Relaxed surfaces of HfTi4N5 (I4/m)

Miller indices refer to the conventional cell with roughly a = 6.8 Å, c = 4.3 Å. A slab's termination, or an adsorbate's site, needn't be the most stable one. Unless it was free, the lattice is the bulk crystal's, which may come from another functional.

A (001) slab with H added as an adsorbate (1 H, 4 Hf, 20 N and 16 Ti atoms), relaxed in r2SCAN with the first 20 atoms held:
41
Lattice="6.8036 0 0 0 6.8036 0 0 0 21.4646" pbc="T T F"
N 4.725 0.689 6.229
N 0.689 2.079 6.229
N 3.402 3.402 6.221
N 6.114 4.725 6.229
N 2.079 6.114 6.229
Hf 0 0 6.273
Ti 2.767 1.368 6.412
Ti 5.435 2.767 6.412
Ti 1.368 4.037 6.412
Ti 4.037 5.435 6.412
N 0 0 8.313
N 2.704 1.334 8.387
N 5.47 2.704 8.387
N 1.334 4.1 8.387
N 4.1 5.47 8.387
Ti 4.736 0.661 8.459
Ti 0.661 2.068 8.459
Hf 3.402 3.402 8.459
Ti 6.142 4.736 8.459
Ti 2.068 6.142 8.459
Hf 0 0 10.507
Ti 2.759 1.384 10.523
Ti 5.42 2.759 10.523
Ti 1.384 4.044 10.523
Ti 4.044 5.42 10.523
N 4.733 0.683 10.582
N 0.684 2.071 10.582
N 3.402 3.402 10.646
N 6.12 4.732 10.582
N 2.071 6.12 10.582
Ti 4.77 0.637 12.556
Ti 0.638 2.032 12.556
Ti 6.165 4.769 12.556
Ti 2.033 6.165 12.556
N 2.716 1.32 12.693
N 5.483 2.716 12.693
N 1.321 4.087 12.693
N 4.087 5.483 12.693
N 0 6.803 12.735
Hf 3.402 3.401 12.959
H 3.4 3.402 14.85

A (001) slab with H added as an adsorbate (1 H, 4 Hf, 20 N and 16 Ti atoms), relaxed in r2SCAN with the first 20 atoms held:
41
Lattice="6.8036 0 0 0 6.8036 0 0 0 21.4646" pbc="T T F"
N 4.725 0.689 6.229
N 0.689 2.079 6.229
N 3.402 3.402 6.221
N 6.114 4.725 6.229
N 2.079 6.114 6.229
Hf 0 0 6.273
Ti 2.767 1.368 6.412
Ti 5.435 2.767 6.412
Ti 1.368 4.037 6.412
Ti 4.037 5.435 6.412
N 0 0 8.313
N 2.704 1.334 8.387
N 5.47 2.704 8.387
N 1.334 4.1 8.387
N 4.1 5.47 8.387
Ti 4.736 0.661 8.459
Ti 0.661 2.068 8.459
Hf 3.402 3.402 8.459
Ti 6.142 4.736 8.459
Ti 2.068 6.142 8.459
Hf 0.009 0.023 10.511
Ti 2.708 1.355 10.514
Ti 5.494 2.727 10.513
Ti 1.315 4.033 10.512
Ti 4.062 5.468 10.509
N 4.727 0.697 10.583
N 0.69 2.067 10.582
N 6.106 4.739 10.583
N 2.068 6.105 10.582
N 3.401 3.404 10.657
Ti 4.758 0.628 12.558
Ti 6.167 4.769 12.558
Ti 2.038 6.169 12.558
N 2.731 1.314 12.683
N 5.464 2.71 12.712
Hf 3.385 3.398 12.705
N 1.316 4.108 12.688
N 4.08 5.477 12.735
N 6.797 6.79 12.731
Ti 0.606 2.019 12.791
H 0.764 2.075 14.54

A (001) slab with S added as an adsorbate (4 Hf, 20 N, 1 S and 16 Ti atoms), relaxed in r2SCAN with the first 20 atoms held:
41
Lattice="6.8036 0 0 0 6.8036 0 0 0 21.4646" pbc="T T F"
N 4.725 0.689 6.229
N 0.689 2.079 6.229
N 3.402 3.402 6.221
N 6.114 4.725 6.229
N 2.079 6.114 6.229
Hf 0 0 6.273
Ti 2.767 1.368 6.412
Ti 5.435 2.767 6.412
Ti 1.368 4.037 6.412
Ti 4.037 5.435 6.412
N 0 0 8.313
N 2.704 1.334 8.387
N 5.47 2.704 8.387
N 1.334 4.1 8.387
N 4.1 5.47 8.387
Ti 4.736 0.661 8.459
Ti 0.661 2.068 8.459
Hf 3.402 3.402 8.459
Ti 6.142 4.736 8.459
Ti 2.068 6.142 8.459
Hf 0.014 0.037 10.514
Ti 2.745 1.383 10.512
Ti 5.454 2.741 10.54
Ti 1.335 4.025 10.509
Ti 4.047 5.424 10.524
N 4.736 0.683 10.583
N 0.675 2.072 10.635
N 6.108 4.743 10.582
N 2.071 6.117 10.566
N 3.397 3.404 10.692
N 2.772 1.259 12.544
Ti 2.041 6.171 12.543
Ti 4.768 0.632 12.558
N 1.29 4.175 12.551
Ti 6.155 4.758 12.555
N 0.002 0.005 12.74
N 5.454 2.712 12.744
N 4.063 5.458 12.738
Ti 0.659 2.043 12.912
Hf 3.323 3.373 12.913
S 1.763 2.571 14.883

A (001) slab with S added as an adsorbate (4 Hf, 20 N, 1 S and 16 Ti atoms), relaxed in r2SCAN with the first 20 atoms held:
41
Lattice="6.8036 0 0 0 6.8036 0 0 0 21.4646" pbc="T T F"
N 4.725 0.689 6.229
N 0.689 2.079 6.229
N 3.402 3.402 6.221
N 6.114 4.725 6.229
N 2.079 6.114 6.229
Hf 0 0 6.273
Ti 2.767 1.368 6.412
Ti 5.435 2.767 6.412
Ti 1.368 4.037 6.412
Ti 4.037 5.435 6.412
N 0 0 8.313
N 2.704 1.334 8.387
N 5.47 2.704 8.387
N 1.334 4.1 8.387
N 4.1 5.47 8.387
Ti 4.736 0.661 8.459
Ti 0.661 2.068 8.459
Hf 3.402 3.402 8.459
Ti 6.142 4.736 8.459
Ti 2.068 6.142 8.459
Hf 0 0 10.513
Ti 2.768 1.398 10.528
Ti 5.406 2.768 10.528
Ti 1.398 4.035 10.528
Ti 4.035 5.406 10.528
N 4.734 0.684 10.595
N 0.684 2.069 10.595
N 3.402 3.402 10.641
N 6.119 4.734 10.595
N 2.069 6.119 10.595
Ti 4.754 0.645 12.574
Ti 0.645 2.05 12.574
Ti 6.158 4.754 12.574
Ti 2.05 6.158 12.574
N 0 0 12.725
N 2.719 1.305 12.66
N 5.498 2.719 12.66
N 1.305 4.085 12.66
N 4.085 5.498 12.66
Hf 3.402 3.402 13.156
S 3.402 3.402 15.417

A (001) slab (4 Hf, 20 N and 16 Ti atoms), relaxed in r2SCAN with the first 20 atoms held:
40
Lattice="6.8036 0 0 0 6.8036 0 0 0 21.4646" pbc="T T F"
N 4.725 0.689 6.229
N 0.689 2.079 6.229
N 3.402 3.402 6.221
N 6.114 4.725 6.229
N 2.079 6.114 6.229
Hf 0 0 6.273
Ti 2.767 1.368 6.412
Ti 5.435 2.767 6.412
Ti 1.368 4.037 6.412
Ti 4.037 5.435 6.412
N 0 0 8.313
N 2.704 1.334 8.387
N 5.47 2.704 8.387
N 1.334 4.1 8.387
N 4.1 5.47 8.387
Ti 4.736 0.661 8.459
Ti 0.661 2.068 8.459
Hf 3.402 3.402 8.459
Ti 6.142 4.736 8.459
Ti 2.068 6.142 8.459
Hf 0.001 0.001 10.504
Ti 2.741 1.335 10.499
Ti 5.471 2.742 10.497
Ti 1.334 4.063 10.499
Ti 4.064 5.47 10.498
N 4.736 0.699 10.578
N 0.699 2.069 10.577
N 6.106 4.736 10.577
N 2.069 6.105 10.577
N 3.403 3.402 10.653
Ti 4.772 0.637 12.549
Ti 0.638 2.031 12.548
Ti 6.17 4.771 12.549
Ti 2.033 6.168 12.548
N 0 0 12.742
N 2.715 1.323 12.733
N 5.483 2.713 12.731
Hf 3.404 3.402 12.691
N 1.325 4.091 12.732
N 4.092 5.481 12.732

A (310) slab (4 Hf, 20 N and 16 Ti atoms), relaxed in r2SCAN:
40
Lattice="4.3097 0 0 2.1549 10.7574 0 0 0 21.5153" pbc="T T F"
N 2.155 0.053 7.487
N 4.31 2.157 7.505
N 2.155 4.303 7.51
N 4.31 6.41 7.509
N 2.155 8.6 7.474
Hf 4.31 8.607 7.561
Ti 4.31 0.097 7.665
Ti 2.155 2.152 7.668
Ti 4.31 4.273 7.677
Ti 2.155 6.405 7.696
N 4.31 8.616 9.621
N 2.155 10.754 9.608
Ti 2.155 0.029 9.693
N 2.155 2.119 9.669
Ti 4.31 2.15 9.686
Hf 2.155 4.29 9.749
N 4.31 4.311 9.678
N 2.155 6.473 9.673
Ti 4.31 6.476 9.739
Ti 2.155 8.568 9.747
Hf 4.31 0.013 11.766
Ti 2.155 2.153 11.829
N 4.31 2.184 11.847
Ti 4.31 4.274 11.823
Ti 2.155 6.492 11.768
N 2.155 8.588 11.842
Ti 4.31 8.584 11.776
N 4.31 10.75 11.838
N 2.155 4.306 11.907
N 4.31 6.444 11.894
Ti 2.155 0.03 13.838
Ti 4.31 2.151 13.847
Ti 2.155 4.206 13.85
Ti 2.155 8.656 13.819
N 0 0 14.006
N 2.155 2.146 14.01
N 4.31 4.25 14.028
N 2.155 6.46 14.042
Hf 4.31 6.453 13.954
N 4.31 8.651 14.006

A (310) slab with H added as an adsorbate (1 H, 8 Hf, 40 N and 32 Ti atoms), relaxed in r2SCAN with the first 40 atoms held:
81
Lattice="8.6194 0 0 2.1549 10.7574 0 0 0 21.5153" pbc="T T F"
N 2.155 0.053 6.237
N 6.465 0.053 6.237
N 2.155 8.6 6.224
N 6.465 8.6 6.224
N 4.31 2.157 6.255
N 8.619 2.157 6.255
N 2.155 4.303 6.26
N 6.465 4.303 6.26
N 4.31 6.41 6.259
N 8.619 6.41 6.259
Hf 4.31 8.607 6.311
Hf 8.619 8.607 6.311
Ti 4.31 0.097 6.415
Ti 8.619 0.097 6.415
Ti 2.155 2.152 6.418
Ti 6.465 2.152 6.418
Ti 4.31 4.273 6.427
Ti 8.619 4.273 6.427
Ti 2.155 6.405 6.446
Ti 6.465 6.405 6.446
Ti 2.155 0.029 8.443
Ti 6.465 0.029 8.443
N 2.155 2.119 8.419
Ti 4.31 2.15 8.436
N 6.465 2.119 8.419
Ti 8.619 2.15 8.436
N 4.31 4.311 8.428
N 8.619 4.311 8.428
N 2.155 6.473 8.423
N 6.465 6.473 8.423
N 4.31 8.616 8.371
N 8.619 8.616 8.371
N 2.155 10.754 8.358
N 6.465 10.754 8.358
Hf 2.155 4.29 8.499
Hf 6.465 4.29 8.499
Ti 4.31 6.476 8.489
Ti 8.619 6.476 8.489
Ti 2.155 8.568 8.497
Ti 6.465 8.568 8.497
Hf 0.002 0.009 10.513
Hf 4.307 0.007 10.508
Ti 2.225 6.491 10.543
Ti 6.395 6.486 10.544
Ti 8.622 8.582 10.527
Ti 2.152 2.154 10.564
N 4.308 2.198 10.605
Ti 6.466 2.151 10.569
N 8.62 2.19 10.6
Ti 4.312 4.347 10.579
Ti 8.616 4.291 10.561
N 4.31 6.453 10.646
N 8.619 6.452 10.638
Ti 4.308 8.535 10.552
N 2.157 8.584 10.592
N 6.463 8.582 10.593
N 4.311 10.745 10.588
N 8.618 10.749 10.586
N 2.157 4.307 10.659
N 6.462 4.304 10.658
Ti 6.46 0.037 12.586
Ti 2.158 0.05 12.583
Ti 4.308 2.156 12.586
Ti 8.622 2.158 12.592
Ti 2.154 4.21 12.596
Ti 6.466 4.211 12.598
Ti 2.158 8.656 12.569
Ti 6.461 8.655 12.567
N 0.002 0.004 12.747
N 4.307 0.005 12.745
N 4.312 4.254 12.75
N 2.158 6.468 12.739
N 6.462 6.467 12.739
Hf 8.62 6.456 12.695
N 4.308 8.65 12.732
N 2.156 2.152 12.753
N 6.463 2.151 12.752
N 8.618 4.257 12.772
N 8.62 8.65 12.752
Hf 4.309 6.453 13.022
H 4.308 6.45 14.916

A (310) slab with H added as an adsorbate (1 H, 8 Hf, 40 N and 32 Ti atoms), relaxed in r2SCAN with the first 40 atoms held:
81
Lattice="8.6194 0 0 2.1549 10.7574 0 0 0 21.5153" pbc="T T F"
N 2.155 0.053 6.237
N 6.465 0.053 6.237
N 2.155 8.6 6.224
N 6.465 8.6 6.224
N 4.31 2.157 6.255
N 8.619 2.157 6.255
N 2.155 4.303 6.26
N 6.465 4.303 6.26
N 4.31 6.41 6.259
N 8.619 6.41 6.259
Hf 4.31 8.607 6.311
Hf 8.619 8.607 6.311
Ti 4.31 0.097 6.415
Ti 8.619 0.097 6.415
Ti 2.155 2.152 6.418
Ti 6.465 2.152 6.418
Ti 4.31 4.273 6.427
Ti 8.619 4.273 6.427
Ti 2.155 6.405 6.446
Ti 6.465 6.405 6.446
Ti 2.155 0.029 8.443
Ti 6.465 0.029 8.443
N 2.155 2.119 8.419
Ti 4.31 2.15 8.436
N 6.465 2.119 8.419
Ti 8.619 2.15 8.436
N 4.31 4.311 8.428
N 8.619 4.311 8.428
N 2.155 6.473 8.423
N 6.465 6.473 8.423
N 4.31 8.616 8.371
N 8.619 8.616 8.371
N 2.155 10.754 8.358
N 6.465 10.754 8.358
Hf 2.155 4.29 8.499
Hf 6.465 4.29 8.499
Ti 4.31 6.476 8.489
Ti 8.619 6.476 8.489
Ti 2.155 8.568 8.497
Ti 6.465 8.568 8.497
Hf 4.311 0.009 10.511
Ti 2.157 6.52 10.521
Ti 6.463 6.496 10.519
Ti 4.275 8.587 10.543
Ti 8.656 8.589 10.544
Hf 2.154 10.737 10.52
Ti 2.15 2.141 10.561
Ti 6.47 2.148 10.57
N 4.309 2.187 10.599
N 8.621 2.179 10.6
Ti 4.314 4.29 10.569
Ti 8.615 4.292 10.565
N 2.155 8.585 10.598
N 6.465 8.587 10.589
N 4.31 10.748 10.595
N 8.62 10.751 10.594
N 2.154 4.302 10.655
N 6.466 4.306 10.657
N 4.309 6.451 10.65
N 8.621 6.453 10.651
Ti 2.167 0.035 12.597
Ti 6.454 0.039 12.598
Ti 4.307 2.158 12.59
Ti 8.624 2.154 12.588
Ti 2.153 4.206 12.587
Ti 6.468 4.209 12.598
Ti 6.466 8.655 12.562
N 8.618 0.021 12.746
N 2.156 6.433 12.736
Hf 4.302 6.461 12.718
Hf 8.629 6.462 12.718
N 4.326 8.654 12.73
N 8.606 8.656 12.731
N 4.31 0.006 12.751
N 2.156 2.148 12.752
N 6.465 2.156 12.756
N 4.31 4.255 12.773
N 8.621 4.256 12.772
N 6.465 6.47 12.785
Ti 2.154 8.697 12.799
H 2.155 8.585 14.561

A (310) slab with S added as an adsorbate (8 Hf, 40 N, 1 S and 32 Ti atoms), relaxed in r2SCAN with the first 40 atoms held:
81
Lattice="8.6194 0 0 2.1549 10.7574 0 0 0 21.5153" pbc="T T F"
N 2.155 0.053 6.237
N 6.465 0.053 6.237
N 2.155 8.6 6.224
N 6.465 8.6 6.224
N 4.31 2.157 6.255
N 8.619 2.157 6.255
N 2.155 4.303 6.26
N 6.465 4.303 6.26
N 4.31 6.41 6.259
N 8.619 6.41 6.259
Hf 4.31 8.607 6.311
Hf 8.619 8.607 6.311
Ti 4.31 0.097 6.415
Ti 8.619 0.097 6.415
Ti 2.155 2.152 6.418
Ti 6.465 2.152 6.418
Ti 4.31 4.273 6.427
Ti 8.619 4.273 6.427
Ti 2.155 6.405 6.446
Ti 6.465 6.405 6.446
Ti 2.155 0.029 8.443
Ti 6.465 0.029 8.443
N 2.155 2.119 8.419
Ti 4.31 2.15 8.436
N 6.465 2.119 8.419
Ti 8.619 2.15 8.436
N 4.31 4.311 8.428
N 8.619 4.311 8.428
N 2.155 6.473 8.423
N 6.465 6.473 8.423
N 4.31 8.616 8.371
N 8.619 8.616 8.371
N 2.155 10.754 8.358
N 6.465 10.754 8.358
Hf 2.155 4.29 8.499
Hf 6.465 4.29 8.499
Ti 4.31 6.476 8.489
Ti 8.619 6.476 8.489
Ti 2.155 8.568 8.497
Ti 6.465 8.568 8.497
Hf 4.312 0.006 10.516
Hf 8.617 0.002 10.509
Ti 4.313 8.577 10.531
Ti 2.157 2.15 10.571
N 4.311 2.192 10.608
Ti 6.461 2.158 10.561
N 8.617 2.197 10.613
Ti 4.306 4.301 10.56
Ti 8.622 4.365 10.579
Ti 2.07 6.484 10.559
N 4.31 6.454 10.645
Ti 6.55 6.49 10.558
N 8.619 6.456 10.625
Ti 8.618 8.524 10.556
N 2.152 8.579 10.597
N 6.468 8.582 10.597
N 4.308 10.747 10.592
N 8.621 10.749 10.596
N 2.151 4.303 10.66
N 6.467 4.307 10.661
Ti 2.151 0.028 12.593
Ti 6.467 0.053 12.592
Ti 4.31 2.165 12.597
Ti 8.619 2.161 12.592
Ti 2.139 4.224 12.605
Ti 6.48 4.222 12.602
Ti 2.122 8.636 12.576
Ti 6.499 8.637 12.579
N 4.312 0.004 12.742
N 8.616 0.002 12.739
N 2.152 2.153 12.745
N 6.467 2.156 12.747
N 8.621 4.246 12.716
N 2.15 6.469 12.709
Hf 4.31 6.459 12.714
N 6.47 6.47 12.709
N 4.311 8.646 12.742
N 8.618 8.652 12.702
N 4.308 4.261 12.76
Hf 8.619 6.444 13.257
S 8.621 6.424 15.527

A (310) slab with S added as an adsorbate (8 Hf, 40 N, 1 S and 32 Ti atoms), relaxed in r2SCAN with the first 40 atoms held:
81
Lattice="8.6194 0 0 2.1549 10.7574 0 0 0 21.5153" pbc="T T F"
N 2.155 0.053 6.237
N 6.465 0.053 6.237
N 2.155 8.6 6.224
N 6.465 8.6 6.224
N 4.31 2.157 6.255
N 8.619 2.157 6.255
N 2.155 4.303 6.26
N 6.465 4.303 6.26
N 4.31 6.41 6.259
N 8.619 6.41 6.259
Hf 4.31 8.607 6.311
Hf 8.619 8.607 6.311
Ti 4.31 0.097 6.415
Ti 8.619 0.097 6.415
Ti 2.155 2.152 6.418
Ti 6.465 2.152 6.418
Ti 4.31 4.273 6.427
Ti 8.619 4.273 6.427
Ti 2.155 6.405 6.446
Ti 6.465 6.405 6.446
Ti 2.155 0.029 8.443
Ti 6.465 0.029 8.443
N 2.155 2.119 8.419
Ti 4.31 2.15 8.436
N 6.465 2.119 8.419
Ti 8.619 2.15 8.436
N 4.31 4.311 8.428
N 8.619 4.311 8.428
N 2.155 6.473 8.423
N 6.465 6.473 8.423
N 4.31 8.616 8.371
N 8.619 8.616 8.371
N 2.155 10.754 8.358
N 6.465 10.754 8.358
Hf 2.155 4.29 8.499
Hf 6.465 4.29 8.499
Ti 4.31 6.476 8.489
Ti 8.619 6.476 8.489
Ti 2.155 8.568 8.497
Ti 6.465 8.568 8.497
Hf 4.319 0.012 10.507
Ti 2.148 2.148 10.547
Ti 2.204 6.502 10.538
Ti 6.399 6.487 10.546
Ti 4.299 8.549 10.541
Ti 8.66 8.579 10.526
Hf 2.163 10.729 10.526
N 4.308 2.199 10.607
Ti 6.474 2.155 10.577
N 8.624 2.176 10.605
N 2.149 4.292 10.645
Ti 4.316 4.342 10.586
Ti 8.6 4.294 10.56
N 8.603 6.453 10.638
N 6.477 8.585 10.586
N 8.628 10.748 10.6
N 4.319 10.752 10.586
N 6.456 4.309 10.662
N 4.307 6.456 10.696
N 2.16 8.576 10.665
Ti 2.181 0.037 12.581
Ti 6.467 0.031 12.603
Ti 4.306 2.158 12.589
Ti 8.624 2.162 12.591
Ti 2.157 4.217 12.573
Ti 6.435 4.227 12.608
N 2.116 6.36 12.569
N 4.396 8.701 12.58
Ti 6.482 8.658 12.556
N 4.323 0.017 12.744
N 2.154 2.152 12.741
Hf 8.624 6.451 12.711
N 0.012 0.005 12.762
N 6.462 2.162 12.754
N 4.296 4.282 12.79
N 8.608 4.251 12.764
N 6.434 6.484 12.784
N 8.636 8.65 12.77
Ti 2.173 8.67 12.873
Hf 4.241 6.529 12.983
S 3 7.742 14.922

A (310) slab (8 Hf, 40 N and 32 Ti atoms), relaxed in r2SCAN with the first 40 atoms held:
80
Lattice="8.6194 0 0 2.1549 10.7574 0 0 0 21.5153" pbc="T T F"
N 2.155 0.053 6.237
N 6.465 0.053 6.237
N 2.155 8.6 6.224
N 6.465 8.6 6.224
N 4.31 2.157 6.255
N 8.619 2.157 6.255
N 2.155 4.303 6.26
N 6.465 4.303 6.26
N 4.31 6.41 6.259
N 8.619 6.41 6.259
Hf 4.31 8.607 6.311
Hf 8.619 8.607 6.311
Ti 4.31 0.097 6.415
Ti 8.619 0.097 6.415
Ti 2.155 2.152 6.418
Ti 6.465 2.152 6.418
Ti 4.31 4.273 6.427
Ti 8.619 4.273 6.427
Ti 2.155 6.405 6.446
Ti 6.465 6.405 6.446
Ti 2.155 0.029 8.443
Ti 6.465 0.029 8.443
N 2.155 2.119 8.419
Ti 4.31 2.15 8.436
N 6.465 2.119 8.419
Ti 8.619 2.15 8.436
N 4.31 4.311 8.428
N 8.619 4.311 8.428
N 2.155 6.473 8.423
N 6.465 6.473 8.423
N 4.31 8.616 8.371
N 8.619 8.616 8.371
N 2.155 10.754 8.358
N 6.465 10.754 8.358
Hf 2.155 4.29 8.499
Hf 6.465 4.29 8.499
Ti 4.31 6.476 8.489
Ti 8.619 6.476 8.489
Ti 2.155 8.568 8.497
Ti 6.465 8.568 8.497
Hf 4.31 0.013 10.512
Hf 8.619 0.013 10.512
Ti 2.155 6.494 10.515
Ti 6.465 6.495 10.515
Ti 4.31 8.587 10.529
Ti 8.62 8.586 10.529
Ti 2.154 2.149 10.566
Ti 6.464 2.149 10.569
N 4.309 2.188 10.598
N 8.619 2.188 10.598
Ti 4.309 4.28 10.566
Ti 8.619 4.281 10.566
N 4.31 6.447 10.644
N 8.619 6.447 10.644
N 2.155 8.588 10.589
N 6.465 8.588 10.589
N 8.619 10.75 10.585
N 4.31 10.75 10.586
N 2.155 4.304 10.658
N 6.465 4.304 10.658
Ti 2.155 0.036 12.584
Ti 6.465 0.036 12.585
Ti 4.313 2.155 12.592
Ti 8.616 2.155 12.592
Ti 2.155 4.205 12.596
Ti 6.465 4.207 12.597
Ti 2.154 8.659 12.565
Ti 6.464 8.659 12.565
Hf 4.31 6.453 12.703
Hf 8.619 6.453 12.703
N 0 0.001 12.753
N 4.309 0.001 12.753
N 2.155 2.148 12.754
N 6.464 2.148 12.758
N 4.31 4.252 12.777
N 8.62 4.252 12.778
N 2.155 6.465 12.79
N 6.465 6.464 12.79
N 4.31 8.653 12.757
N 8.619 8.653 12.756
